Relaxed structures from a DFT study of one HCl molecule in porous organosilicate glass (SiCOH) with two methyl groups to three Si (modelled as Si27C18O45H54)

They can include metastable forms, forms that only their symmetry keeps from distorting, and reference structures, such as a clean host or a free molecule. Many lattices were held, and may come from another functional. Learned potentials proposed many of the starting structures, and made any amorphous part.

A cell of the film with one added HCl (18 C, 1 Cl, 55 H, 45 O and 27 Si atoms), relaxed in r2SCAN+rVV10:
146
Lattice="13.2797 -0.2623 0.3669 -0.2554 13.3476 0.0317 0.3638 0.0324 12.6453" pbc="T T T"
O 10.164 1.588 0.332
Si 6.656 3.275 0.262
O 3.397 0.46 0.538
O 8.252 3.388 0.481
O 4.174 6.508 0.58
O 5.018 8.981 0.574
Si 3.7 8.047 0.677
O 6.708 10.964 0.673
Si 11.979 4.703 0.976
O 11.651 8.394 1.148
Si 7.439 12.33 1.087
Si 12.117 12.348 1.101
Si 9.541 2.77 1.239
H 1.389 2.524 1.391
O 10.646 3.908 1.459
O 6.592 0.057 1.553
O 5.984 2.611 1.575
H 12.528 1.34 1.725
H 0.589 6.027 1.743
H 2.939 3.276 1.771
O 12.082 10.916 1.843
Si 3.067 0.865 2.075
C 2.233 2.5 2.086
O 2.951 8.245 2.083
O 0.553 9.282 2.074
C 12.381 0.396 2.259
Si 12.271 9.376 2.269
O 8.502 12.042 2.267
C 12.958 5.248 2.433
Si 5.99 1.257 2.458
O 9.12 2.164 2.669
H 11.416 0.453 2.773
O 1.94 13.054 2.834
O 4.482 0.926 2.899
H 13.172 0.281 3.003
Si 1.882 9.071 2.981
H 1.868 2.757 3.085
H 13.258 4.395 3.051
H 12.375 5.938 3.053
O 2.536 10.521 3.327
O 11.497 9.111 3.664
O 6.871 1.446 3.801
Si 8.597 11.973 3.897
Si 2.064 11.921 4.001
Si 8.478 1.619 4.057
H 1.09 7.151 4.291
H 6.918 10.219 4.276
O 9.896 11.106 4.285
H 6.184 11.824 4.26
O 9.095 0.152 4.392
C 1.503 8.139 4.521
C 7.056 11.255 4.6
O 0.569 11.715 4.597
H 11.69 -0.024 4.874
H 8.839 8.202 4.925
Si 10.687 9.818 4.885
H 4.268 12.418 4.967
H 2.405 7.999 5.126
H 0.767 8.683 5.123
H 8.402 3.769 5.22
C 3.238 12.408 5.33
C 8.803 2.775 5.439
H 9.878 2.87 5.617
H 3.272 0.061 5.678
C 9.549 8.6 5.656
H 7.065 11.278 5.694
C 12.099 -0.105 5.881
O 11.735 10.363 6.004
H 12.768 0.747 6.052
H 10.115 7.759 6.069
Si 12.731 11.644 6.128
H 3.171 11.703 6.166
H 8.338 2.412 6.361
H 8.984 9.056 6.475
H 11.267 -0.032 6.587
O 0.185 11.842 7.219
H 1.966 1.257 7.373
H 10.181 1.838 7.997
H 11.574 2.927 7.958
H 3.005 3.861 8.007
H 3.012 0.065 8.17
H 6.158 0.837 8.229
C 2.073 0.618 8.257
H 4.453 4.756 8.477
Si 0.368 12.848 8.482
H 7.01 2.352 8.577
C 10.88 2.404 8.623
H 0.314 4.683 8.612
Cl 9.188 11.71 8.557
C 3.434 4.501 8.785
H 2.852 5.427 8.816
O 12.543 0.126 8.927
H 1.162 9.068 8.902
C 6.741 1.372 8.986
H 2.153 1.26 9.139
H 2.369 7.786 9.116
H 7.666 0.812 9.158
H 10.301 3.151 9.177
H 2.855 9.486 9.175
C 2.063 8.781 9.454
H 9.626 12.494 9.497
Si 11.741 1.249 9.763
O 0.517 11.95 9.828
H 0.548 5.849 9.931
H 6.292 5.93 9.903
C 13.294 4.678 9.999
H 12.225 4.919 9.991
H 5.03 7.154 10.141
H 11.385 7.683 10.143
H 5.358 9.778 10.179
O 4.381 2.317 10.305
H 6.39 11.218 10.293
Si 3.433 3.627 10.411
O 10.582 0.457 10.628
Si 5.804 1.57 10.552
C 5.819 6.586 10.643
H 7.077 9.62 10.581
C 6.185 10.236 10.731
O 12.767 1.983 10.783
O 1.929 3.151 10.805
Si 0.355 3.566 10.818
H 11.486 9.286 10.89
H 6.58 7.293 10.988
C 11.231 8.236 11.075
O 2.757 12.471 11.087
O 5.456 0.114 11.19
H 10.166 8.194 11.325
Si 1.755 8.832 11.271
Si 1.261 11.873 11.259
O 6.717 2.419 11.595
O 4.008 4.576 11.596
O 0.562 7.813 11.69
O 1.302 10.328 11.722
Si 5.175 5.605 12.065
O 3.104 8.415 12.062
Si 3.992 12.811 12.079
Si 10.352 0.207 12.22
Si 12.252 7.556 12.442
O 0.5 12.72 12.398
Si 5.782 10.419 12.517
O 8.599 12.976 12.455
O 13.23 3.73 12.696
O 6.412 4.782 12.722
O 11.852 6.005 12.729
O 4.524 11.435 12.737
O 11.168 12.482 12.781

A cell of the film with one added HCl (18 C, 1 Cl, 55 H, 45 O and 27 Si atoms), relaxed in r2SCAN+rVV10:
146
Lattice="13.2797 -0.2623 0.3669 -0.2554 13.3476 0.0317 0.3638 0.0324 12.6453" pbc="T T T"
O 4.138 11.448 0.171
Si 6.681 3.322 0.272
O 10.133 1.567 0.419
O 3.349 0.509 0.544
O 8.273 3.425 0.519
O 4.208 6.531 0.582
Si 3.708 8.061 0.686
O 5.011 9.024 0.652
O 6.69 11.02 0.73
Si 12.022 4.645 0.99
Si 12.071 12.33 1.011
Si 7.449 12.39 1.077
O 11.649 8.321 1.153
Si 9.541 2.782 1.29
H 1.324 2.542 1.491
O 10.677 3.891 1.508
O 6.63 0.133 1.575
O 5.98 2.68 1.587
H 12.519 1.299 1.706
H 0.657 5.959 1.73
O 11.991 10.881 1.721
H 2.883 3.302 1.816
Si 3.039 0.893 2.091
O 2.894 8.23 2.058
O 0.525 9.342 2.057
C 12.358 0.341 2.211
C 2.195 2.517 2.151
Si 12.234 9.376 2.227
O 8.545 12.12 2.234
Si 5.974 1.318 2.449
C 13.017 5.203 2.431
H 11.396 0.398 2.73
O 9.079 2.221 2.731
H 0.022 4.625 2.704
O 1.944 13.059 2.844
H 13.151 0.187 2.945
O 4.474 0.96 2.886
H 12.445 5.918 3.032
Si 1.848 9.085 2.96
H 1.874 2.76 3.168
O 2.541 10.517 3.308
O 11.458 9.152 3.629
O 6.809 1.523 3.838
Si 8.57 12.002 3.863
Si 2.066 11.912 3.995
Si 8.435 1.658 4.104
H 6.928 10.196 4.125
H 6.14 11.771 4.082
H 1.045 7.164 4.263
O 9.868 11.153 4.286
O 9.007 0.171 4.418
C 1.447 8.154 4.495
C 7.011 11.232 4.469
O 0.564 11.693 4.573
H 11.698 -0.004 4.853
H 8.814 8.232 4.873
Si 10.658 9.849 4.858
H 4.265 12.385 4.981
H 2.34 8.021 5.114
H 0.7 8.697 5.084
H 5.638 2.11 5.175
H 8.319 3.776 5.312
C 3.231 12.39 5.334
C 8.736 2.784 5.513
C 9.516 8.626 5.615
H 6.95 11.238 5.562
H 3.277 0.049 5.677
H 9.809 2.893 5.696
C 12.121 -0.089 5.855
H 12.81 0.751 6.008
H 10.079 7.781 6.024
O 11.705 10.386 5.982
Cl 4.909 2.621 6.123
Si 12.731 11.647 6.102
H 3.149 11.689 6.171
H 8.271 2.399 6.426
H 8.94 9.073 6.431
H 11.305 0.01 6.575
O 0.179 11.838 7.192
H 1.861 1.308 7.35
H 10.285 1.913 7.922
H 11.784 2.85 7.86
H 2.96 0.153 8.122
H 2.948 3.902 8.053
C 2 0.666 8.228
H 6.293 0.689 8.333
C 11.03 2.431 8.534
H 4.446 4.734 8.467
Si 0.348 12.833 8.469
H 7.091 2.244 8.594
H 0.387 4.686 8.656
C 3.434 4.514 8.82
H 2.889 5.459 8.89
H 1.144 8.999 8.907
O 12.478 0.025 8.977
H 10.522 3.257 9.041
H 2.069 1.305 9.114
C 6.84 1.289 9.066
H 2.361 7.727 9.126
H 2.839 9.431 9.141
H 7.774 0.776 9.323
C 2.057 8.728 9.449
Si 11.748 1.248 9.745
O 0.585 11.901 9.779
H 6.246 5.949 9.867
C 13.358 4.66 10.046
H 12.291 4.905 10.033
H 0.613 5.821 10.003
H 4.974 7.158 10.131
H 11.494 7.602 10.131
O 4.444 2.326 10.29
H 5.322 9.82 10.254
Si 3.471 3.616 10.433
H 6.364 11.253 10.363
O 10.517 0.635 10.623
Si 5.851 1.566 10.586
C 5.784 6.603 10.614
O 12.834 1.942 10.741
H 7.039 9.645 10.658
O 1.98 3.115 10.845
Si 0.401 3.516 10.834
C 6.155 10.273 10.802
H 6.543 7.323 10.936
H 11.571 9.213 10.867
C 11.315 8.164 11.053
O 2.776 12.473 11.098
Si 1.284 11.852 11.231
O 5.469 0.133 11.262
H 10.245 8.117 11.279
Si 1.788 8.812 11.27
O 6.749 2.438 11.625
O 4.042 4.561 11.627
O 0.623 7.783 11.743
O 1.333 10.31 11.705
O 3.164 8.432 12.033
Si 5.193 5.624 12.06
Si 3.978 12.841 12.117
Si 10.317 0.259 12.178
O 0.479 12.693 12.343
O 8.567 13.008 12.415
Si 12.303 7.495 12.45
Si 5.758 10.464 12.59
O 13.239 3.639 12.716
O 6.459 4.832 12.7
O 11.914 5.94 12.722
O 11.147 12.509 12.666

A cell of the film with one added HCl (18 C, 1 Cl, 55 H, 45 O and 27 Si atoms), relaxed in r2SCAN+rVV10:
146
Lattice="13.2797 -0.2623 0.3669 -0.2554 13.3476 0.0317 0.3638 0.0324 12.6453" pbc="T T T"
Si 6.645 3.289 0.308
O 10.097 1.554 0.417
O 3.4 0.474 0.509
O 8.259 3.44 0.491
O 4.188 6.505 0.618
Si 3.704 8.042 0.717
O 5.015 8.992 0.664
O 6.704 10.981 0.742
Si 12 4.657 0.956
Si 12.074 12.332 1.01
Si 7.438 12.368 1.082
O 11.685 8.32 1.175
Si 9.524 2.777 1.286
H 1.36 2.493 1.359
O 6.597 0.106 1.543
O 10.652 3.898 1.465
H 12.51 1.308 1.694
O 6.016 2.664 1.656
H 0.654 5.922 1.709
O 11.991 10.889 1.732
H 2.887 3.27 1.777
Si 3.054 0.857 2.048
C 2.191 2.475 2.068
O 2.906 8.225 2.098
O 0.555 9.38 2.068
C 12.358 0.35 2.202
Si 12.258 9.387 2.241
O 8.532 12.128 2.246
C 13.002 5.184 2.404
Si 5.982 1.272 2.482
H 11.4 0.401 2.729
O 9.055 2.249 2.728
O 1.951 13.021 2.792
H 13.157 0.204 2.933
O 4.465 0.94 2.88
H 13.264 4.333 3.039
H 12.442 5.908 3.007
Si 1.859 9.087 2.989
H 1.805 2.713 3.064
O 2.57 10.504 3.364
O 11.492 9.15 3.646
O 6.839 1.414 3.845
Si 8.598 12.019 3.875
Si 2.073 11.92 3.989
Si 8.439 1.643 4.106
H 6.916 10.257 4.174
H 6.171 11.855 4.181
H 0.978 7.179 4.259
O 9.883 11.137 4.273
O 9.098 0.186 4.409
C 1.42 8.149 4.509
C 7.039 11.286 4.526
O 0.569 11.708 4.564
H 11.731 0.022 4.86
H 8.846 8.213 4.904
Si 10.678 9.848 4.865
H 4.251 12.477 4.992
H 2.307 7.969 5.124
H 0.694 8.709 5.109
H 8.264 3.761 5.306
C 3.213 12.46 5.329
C 8.722 2.787 5.505
H 3.221 0.12 5.644
C 9.548 8.622 5.637
H 7.02 11.279 5.621
H 9.792 2.941 5.672
C 12.145 -0.074 5.865
H 12.835 0.761 6.032
O 11.716 10.401 5.99
H 10.121 7.788 6.056
Si 12.746 11.657 6.104
H 3.133 11.778 6.182
H 8.29 2.389 6.428
H 8.973 9.074 6.451
H 11.322 0.023 6.577
O 0.204 11.839 7.189
H 1.839 1.321 7.424
H 10.296 1.813 7.847
H 11.779 2.774 7.805
H 3.029 3.861 8.026
H 2.946 0.138 8.15
C 1.989 0.653 8.28
H 6.304 0.868 8.269
C 11.011 2.363 8.468
H 4.476 4.756 8.5
Si 0.341 12.809 8.488
H 0.346 4.687 8.6
H 7.117 2.392 8.684
C 3.456 4.501 8.806
H 2.873 5.426 8.835
H 10.475 3.193 8.936
H 1.187 8.969 8.912
O 12.465 -0.013 8.993
C 6.84 1.401 9.06
H 2.066 1.264 9.184
H 2.429 7.725 9.153
H 2.868 9.44 9.175
H 7.766 0.86 9.284
C 2.096 8.719 9.469
Si 11.723 1.228 9.723
O 0.57 11.861 9.787
H 0.576 5.833 9.938
H 6.206 5.948 9.887
C 13.321 4.668 9.99
H 12.253 4.908 9.981
H 4.968 7.186 10.192
H 11.424 7.694 10.152
H 5.387 9.749 10.249
O 4.422 2.326 10.318
Si 3.449 3.621 10.429
H 6.427 11.183 10.366
Cl 9.245 5.177 10.513
O 10.497 0.629 10.621
Si 5.833 1.564 10.586
O 12.803 1.953 10.704
C 5.769 6.599 10.651
H 7.098 9.576 10.68
O 1.947 3.13 10.806
Si 0.367 3.533 10.784
C 6.211 10.204 10.807
H 11.609 9.287 10.913
H 6.557 7.285 10.975
C 11.305 8.249 11.088
O 2.77 12.435 11.084
O 5.461 0.092 11.174
Si 1.277 11.825 11.236
H 10.241 8.249 11.345
Si 1.789 8.794 11.285
O 3.998 4.57 11.629
O 6.711 2.379 11.685
H 9.139 4.59 11.667
O 0.613 7.764 11.726
O 1.321 10.288 11.724
Si 5.163 5.611 12.081
O 3.15 8.412 12.072
Si 3.998 12.8 12.073
Si 10.304 0.243 12.174
O 0.485 12.685 12.344
Si 12.295 7.515 12.45
O 8.563 12.973 12.415
Si 5.786 10.417 12.586
O 13.207 3.66 12.666
O 6.412 4.79 12.722
O 11.882 5.965 12.714
O 11.153 12.511 12.661
O 4.53 11.442 12.766

A cell of the film with one added HCl (18 C, 1 Cl, 55 H, 45 O and 27 Si atoms), relaxed in r2SCAN+rVV10:
146
Lattice="13.2797 -0.2623 0.3669 -0.2554 13.3476 0.0317 0.3638 0.0324 12.6453" pbc="T T T"
Si 6.67 3.293 0.305
O 10.15 1.583 0.405
O 3.353 0.481 0.541
O 8.259 3.406 0.557
O 4.22 6.538 0.601
O 5.056 9.011 0.632
Si 3.723 8.068 0.699
O 6.691 11.022 0.667
Si 12.011 4.657 0.99
Si 12.072 12.334 1.022
Si 7.436 12.389 1.061
O 11.69 8.317 1.175
Si 9.547 2.775 1.305
H 6.767 8.314 1.337
H 1.351 2.532 1.438
O 6.59 0.106 1.548
O 10.67 3.902 1.509
O 5.958 2.653 1.611
Cl 7.964 7.904 1.61
H 12.522 1.303 1.72
H 0.65 5.964 1.732
O 11.998 10.884 1.731
H 2.905 3.285 1.807
O 0.573 9.376 2.042
Si 3.042 0.872 2.086
C 2.204 2.503 2.122
O 2.948 8.268 2.086
C 12.357 0.344 2.222
Si 12.27 9.383 2.236
O 8.519 12.103 2.223
C 13.008 5.21 2.432
Si 5.971 1.285 2.471
H 11.392 0.403 2.736
O 9.126 2.185 2.743
H 0.009 4.629 2.703
O 1.929 13.047 2.835
O 4.464 0.929 2.896
H 13.145 0.188 2.961
H 12.437 5.925 3.033
Si 1.871 9.101 2.976
H 1.852 2.751 3.129
O 2.558 10.523 3.369
O 11.527 9.143 3.651
O 6.843 1.459 3.819
Si 8.569 11.965 3.85
Si 2.053 11.928 4.013
Si 8.449 1.609 4.1
H 6.931 10.161 4.111
H 6.138 11.739 4.101
H 1.024 7.158 4.215
O 9.867 11.102 4.247
O 9.036 0.124 4.417
C 1.434 8.137 4.48
C 7.015 11.193 4.467
O 0.546 11.704 4.576
H 8.859 8.181 4.84
H 11.659 -0.01 4.859
Si 10.673 9.826 4.852
H 4.235 12.461 5.008
H 2.315 7.979 5.11
H 0.682 8.674 5.068
H 8.355 3.73 5.304
C 3.199 12.449 5.354
C 8.76 2.735 5.51
C 9.546 8.579 5.593
H 6.97 11.186 5.561
H 3.218 0.108 5.677
H 9.833 2.835 5.693
C 12.097 -0.083 5.854
H 12.783 0.761 5.991
H 10.119 7.743 6.005
O 11.687 10.396 5.994
Si 12.711 11.656 6.105
H 3.122 11.761 6.203
H 8.291 2.356 6.423
H 8.956 9.013 6.407
H 11.289 0.02 6.584
O 0.17 11.856 7.192
H 1.859 1.323 7.378
H 10.259 1.935 7.933
H 11.748 2.885 7.871
H 3.046 3.836 8.025
H 2.953 0.153 8.144
C 1.996 0.672 8.249
H 6.237 0.749 8.319
C 11.002 2.454 8.545
H 4.482 4.75 8.492
Si 0.333 12.847 8.471
H 7.068 2.287 8.615
H 0.38 4.702 8.649
C 3.464 4.489 8.798
H 2.874 5.409 8.816
H 1.198 8.955 8.899
O 12.474 0.058 8.959
H 2.062 1.302 9.143
C 6.804 1.321 9.06
H 10.49 3.272 9.062
H 2.429 7.706 9.164
H 2.882 9.416 9.158
H 7.734 0.786 9.279
C 2.104 8.707 9.463
Si 11.738 1.269 9.743
O 0.551 11.915 9.784
H 6.287 5.965 9.9
C 13.352 4.683 10.039
H 12.287 4.935 10.024
H 0.614 5.842 9.991
H 5.059 7.213 10.178
H 11.457 7.639 10.155
H 5.3 9.795 10.213
O 4.437 2.337 10.338
H 6.336 11.234 10.306
Si 3.467 3.633 10.435
O 10.523 0.633 10.623
Si 5.843 1.565 10.606
H 7.021 9.63 10.604
O 12.829 1.965 10.732
C 5.842 6.618 10.658
O 1.972 3.143 10.837
Si 0.391 3.54 10.828
C 6.135 10.254 10.751
H 11.584 9.245 10.895
H 6.627 7.298 11.004
C 11.312 8.2 11.083
O 2.76 12.473 11.08
O 5.458 0.115 11.242
Si 1.267 11.856 11.228
H 10.248 8.173 11.34
Si 1.796 8.814 11.276
O 4.022 4.612 11.608
O 6.755 2.407 11.652
O 0.634 7.78 11.739
O 1.322 10.311 11.689
Si 5.202 5.627 12.075
O 3.17 8.457 12.062
Si 3.967 12.824 12.1
Si 10.323 0.268 12.181
O 0.481 12.695 12.353
O 8.569 13.028 12.416
Si 12.311 7.506 12.458
Si 5.76 10.464 12.54
O 13.233 3.657 12.711
O 6.433 4.796 12.72
O 11.91 5.954 12.721
O 11.148 12.515 12.677
O 4.482 11.445 12.776

A cell of the film with one added HCl (18 C, 1 Cl, 55 H, 45 O and 27 Si atoms), relaxed in r2SCAN+rVV10:
146
Lattice="13.2797 -0.2623 0.3669 -0.2554 13.3476 0.0317 0.3638 0.0324 12.6453" pbc="T T T"
O 4.21 11.402 0.154
Si 6.706 3.269 0.299
O 10.218 1.549 0.423
O 3.435 0.465 0.548
O 8.303 3.358 0.535
O 4.254 6.493 0.625
Si 3.76 8.026 0.73
O 5.065 8.985 0.676
O 6.76 10.976 0.742
Si 12.056 4.629 0.976
Si 12.121 12.292 1.053
Si 7.48 12.362 1.112
O 11.718 8.278 1.216
Si 9.58 2.732 1.3
H 1.381 2.463 1.418
O 10.686 3.897 1.513
O 6.624 0.081 1.575
O 6.008 2.632 1.612
H 0.707 5.901 1.718
H 12.565 1.262 1.751
H 2.907 3.252 1.821
O 12.044 10.843 1.762
Si 3.094 0.841 2.09
C 2.219 2.453 2.119
O 2.957 8.201 2.108
O 0.588 9.323 2.11
C 12.404 0.303 2.252
Si 12.292 9.343 2.285
O 8.565 12.114 2.282
C 13.06 5.157 2.419
Si 6.013 1.272 2.486
H 0.053 4.566 2.681
H 9.909 5.091 2.693
H 11.441 0.357 2.771
O 9.167 2.188 2.754
O 1.999 12.994 2.826
O 4.505 0.931 2.919
H 13.196 0.148 2.988
H 12.501 5.874 3.03
Si 1.908 9.047 3.013
H 1.841 2.686 3.12
O 2.608 10.471 3.382
Cl 9.422 5.933 3.553
O 11.521 9.125 3.688
O 6.889 1.455 3.831
Si 8.632 11.996 3.91
Si 2.119 11.885 4.015
Si 8.489 1.632 4.125
H 6.967 10.211 4.182
H 6.21 11.803 4.216
H 1.071 7.121 4.283
O 9.937 11.14 4.298
O 9.1 0.161 4.46
C 1.491 8.1 4.533
C 7.083 11.234 4.552
O 0.615 11.677 4.592
H 11.761 -0.014 4.892
Si 10.709 9.839 4.9
H 8.754 8.358 5
H 4.299 12.451 5.004
H 0.75 8.645 5.128
H 2.379 7.941 5.153
H 8.31 3.748 5.323
C 3.266 12.415 5.353
C 8.77 2.777 5.523
H 7.065 11.209 5.646
H 3.266 0.067 5.686
H 9.839 2.941 5.685
C 9.542 8.664 5.693
C 12.194 -0.097 5.889
H 12.889 0.739 6.032
H 10.063 7.762 6.024
O 11.757 10.382 6.023
Si 12.792 11.631 6.131
H 3.204 11.719 6.196
H 8.342 2.37 6.444
H 11.385 0.01 6.615
H 9.072 9.126 6.567
O 0.256 11.814 7.215
H 1.895 1.299 7.437
H 10.295 1.832 7.921
H 11.779 2.789 7.857
H 3.053 3.859 8.055
H 3.001 0.121 8.172
C 2.044 0.635 8.297
H 6.268 0.775 8.289
C 11.032 2.361 8.533
H 4.504 4.75 8.519
Si 0.394 12.793 8.506
H 7.093 2.309 8.619
H 0.397 4.672 8.64
C 3.488 4.494 8.834
H 2.908 5.42 8.874
H 1.219 8.959 8.94
O 12.517 -0.023 8.99
C 6.831 1.334 9.043
H 10.513 3.183 9.037
H 2.119 1.25 9.198
H 2.437 7.691 9.176
H 2.91 9.396 9.193
H 7.763 0.798 9.253
C 2.126 8.692 9.493
Si 11.774 1.198 9.748
O 0.612 11.859 9.818
H 6.291 5.93 9.905
C 13.365 4.644 10.03
H 12.298 4.884 10.013
H 0.616 5.807 9.987
H 5.028 7.145 10.18
H 11.497 7.656 10.183
O 4.454 2.304 10.327
H 5.408 9.758 10.265
H 6.453 11.188 10.378
Si 3.498 3.608 10.454
O 10.564 0.577 10.649
Si 5.869 1.548 10.592
O 12.868 1.917 10.718
C 5.833 6.58 10.659
H 7.122 9.579 10.68
O 1.997 3.122 10.848
Si 0.415 3.499 10.813
C 6.238 10.209 10.818
H 11.624 9.249 10.949
H 6.598 7.29 10.986
C 11.346 8.203 11.119
O 2.814 12.429 11.118
O 5.505 0.09 11.22
Si 1.834 8.776 11.31
Si 1.323 11.813 11.266
H 10.28 8.177 11.364
O 6.772 2.394 11.644
O 4.067 4.55 11.649
O 1.371 10.272 11.744
O 0.659 7.75 11.764
Si 5.234 5.593 12.096
O 3.201 8.394 12.087
Si 4.039 12.794 12.112
Si 10.372 0.222 12.21
O 0.528 12.661 12.381
Si 12.341 7.488 12.488
O 8.617 12.998 12.465
Si 5.831 10.414 12.602
O 13.23 3.606 12.694
O 6.493 4.782 12.723
O 11.935 5.93 12.729
O 11.195 12.471 12.71

A cell of the film with one added HCl (18 C, 1 Cl, 55 H, 45 O and 27 Si atoms), relaxed in r2SCAN+rVV10:
146
Lattice="13.2797 -0.2623 0.3669 -0.2554 13.3476 0.0317 0.3638 0.0324 12.6453" pbc="T T T"
O 4.187 11.411 0.171
Si 6.718 3.271 0.291
O 3.409 0.481 0.538
O 10.209 1.538 0.46
O 8.316 3.367 0.524
O 4.253 6.491 0.621
Si 3.754 8.023 0.727
O 5.054 8.988 0.667
O 6.747 10.978 0.712
Si 12.066 4.628 0.966
Si 12.119 12.283 1.047
Si 7.471 12.359 1.092
O 11.708 8.265 1.219
Si 9.581 2.745 1.313
H 1.368 2.477 1.429
O 10.705 3.894 1.524
O 6.617 0.077 1.562
O 6.023 2.633 1.605
H 0.767 5.844 1.657
O 12.042 10.831 1.749
H 12.573 1.25 1.752
H 2.894 3.263 1.837
Si 3.082 0.849 2.084
C 2.207 2.461 2.13
O 2.956 8.197 2.108
O 0.583 9.311 2.106
C 12.406 0.29 2.251
Si 12.288 9.334 2.282
O 8.556 12.101 2.26
C 13.099 5.165 2.385
Si 6.011 1.27 2.474
H 0.054 4.589 2.681
H 11.443 0.348 2.768
O 9.149 2.241 2.777
O 1.994 12.998 2.819
O 4.499 0.939 2.901
H 10.072 4.983 2.885
H 13.196 0.129 2.987
H 12.585 5.935 2.969
Si 1.904 9.045 3.01
H 1.83 2.685 3.132
O 2.596 10.474 3.374
O 11.52 9.124 3.688
O 6.881 1.438 3.824
Cl 9.687 5.812 3.807
Si 8.632 11.999 3.888
Si 2.111 11.889 4.008
Si 8.476 1.635 4.128
H 6.971 10.217 4.223
H 6.211 11.808 4.184
H 1.083 7.12 4.296
O 9.936 11.141 4.274
O 9.113 0.167 4.423
C 1.493 8.106 4.536
C 7.082 11.256 4.55
O 0.606 11.687 4.584
H 11.755 0.006 4.888
Si 10.704 9.846 4.892
H 8.807 8.288 4.976
H 4.294 12.442 4.996
H 0.747 8.65 5.126
H 2.383 7.963 5.157
C 3.259 12.418 5.344
H 8.195 3.681 5.432
C 8.72 2.732 5.57
H 7.055 11.278 5.644
H 3.267 0.075 5.668
H 9.779 2.956 5.725
C 9.532 8.681 5.692
C 12.185 -0.082 5.885
H 12.878 0.755 6.036
O 11.748 10.397 6.015
H 10.067 7.833 6.131
Si 12.784 11.646 6.123
H 3.191 11.73 6.193
H 8.336 2.247 6.472
H 8.986 9.187 6.495
H 11.374 0.019 6.61
O 0.248 11.825 7.206
H 1.875 1.314 7.429
H 10.287 1.861 7.936
H 11.777 2.808 7.861
H 3.073 3.841 8.04
H 2.986 0.138 8.157
C 2.029 0.649 8.287
H 6.275 0.719 8.311
C 11.035 2.381 8.542
H 4.529 4.727 8.499
Si 0.384 12.802 8.499
H 7.109 2.256 8.605
H 0.419 4.679 8.633
C 3.51 4.48 8.814
H 2.934 5.409 8.846
H 1.218 8.944 8.932
O 12.502 -0.023 8.991
C 6.842 1.292 9.051
H 10.527 3.204 9.055
H 2.105 1.263 9.19
H 2.425 7.667 9.176
H 2.913 9.368 9.181
H 7.771 0.756 9.272
C 2.123 8.673 9.487
Si 11.778 1.209 9.75
O 0.613 11.863 9.806
H 6.302 5.958 9.902
C 13.383 4.648 10.022
H 12.315 4.888 10.001
H 0.631 5.811 9.984
H 5.045 7.175 10.196
H 11.486 7.665 10.182
O 4.469 2.3 10.321
H 5.342 9.783 10.257
Si 3.514 3.606 10.441
H 6.39 11.211 10.366
Si 5.879 1.538 10.595
H 7.062 9.599 10.643
O 10.568 0.609 10.663
O 12.888 1.916 10.709
C 5.849 6.599 10.666
O 2.013 3.128 10.842
Si 0.43 3.502 10.804
C 6.181 10.228 10.8
H 6.617 7.301 11.002
H 11.604 9.254 10.96
C 11.334 8.204 11.122
O 2.812 12.431 11.109
O 5.505 0.09 11.238
Si 1.828 8.77 11.303
Si 1.321 11.813 11.254
H 10.268 8.168 11.368
O 6.785 2.394 11.637
O 4.084 4.556 11.628
O 1.373 10.271 11.726
O 0.65 7.75 11.761
Si 5.244 5.599 12.09
O 3.191 8.385 12.085
Si 4.026 12.801 12.116
Si 10.37 0.229 12.217
O 0.523 12.654 12.371
Si 12.333 7.485 12.485
O 8.611 13.002 12.45
Si 5.804 10.422 12.593
O 13.234 3.603 12.683
O 6.5 4.783 12.719
O 11.931 5.923 12.718
O 11.19 12.471 12.707
